Relaxed crystal structures

LiSmS2 (R-3m), relaxed in r2SCAN:
{"group": "R-3m", "cell": {"a": 4, "c": 18.614}, "sites": [["Li", "3a", 0, 0, 0], ["Sm", "3b", 0, 0, 0.5], ["S", "6c", 0, 0, 0.2512]]}

KLuS2 (R-3m), relaxed in r2SCAN:
{"group": "R-3m", "cell": {"a": 3.959, "c": 21.908}, "sites": [["K", "3a", 0, 0, 0], ["Lu", "3b", 0, 0, 0.5], ["S", "6c", 0, 0, 0.2332]]}
